Relaxed structures: F-43m CdTe(110) on I41/amd HfSiO4(101)

2 cells of CdTe(110) on 2 of HfSiO4(101), with [001] along [010]; the film is strained by +0.5% and −4.0% in the plane and +1.4% along its normal. The learned potential PET-MAD placed the film on the substrate, for up to three pairs of terminations. DFT then relaxed up to 6 Å on each side of the interface, with the rest of the substrate held and the rest of the film rigid, and the same atoms of each slab alone.

The strained slab of F-43m CdTe(110) alone (20 Cd and 20 Te atoms), relaxed in r2SCAN+rVV10:
40
Lattice="-3.8999 5.2712 0 -7.1246 -5.2712 0 0 0 34.56" pbc="T T F"
Te -5.307 -2.729 6.529
Te -1.744 -0.093 6.529
Cd -10.159 0.104 7.38
Cd -6.597 2.74 7.381
Cd -6.092 -1.671 8.994
Cd -2.529 0.965 8.993
Te -8.906 -1.592 9.15
Te -5.345 1.042 9.151
Te -5.211 -2.856 11.428
Cd -9.873 -0.281 11.428
Te -1.649 -0.221 11.428
Cd -6.311 2.355 11.428
Cd -6.142 -1.598 13.769
Te -8.943 -1.538 13.769
Cd -2.58 1.037 13.769
Te -5.38 1.097 13.769
Te -5.211 -2.856 16.109
Cd -9.873 -0.281 16.109
Te -1.649 -0.221 16.109
Cd -6.311 2.355 16.109
Cd -6.142 -1.598 18.45
Te -8.943 -1.538 18.45
Cd -2.58 1.037 18.45
Te -5.38 1.097 18.45
Te -5.211 -2.856 20.79
Cd -9.873 -0.281 20.79
Te -1.649 -0.221 20.79
Cd -6.311 2.355 20.79
Cd -6.142 -1.598 23.131
Te -8.943 -1.538 23.13
Cd -2.58 1.037 23.131
Te -5.38 1.097 23.13
Te -5.175 -2.91 25.409
Te -1.613 -0.275 25.409
Cd -9.822 -0.354 25.566
Cd -6.26 2.282 25.566
Cd -6.428 -1.214 27.179
Cd -2.865 1.421 27.179
Te -9.038 -1.412 28.031
Te -5.475 1.224 28.031
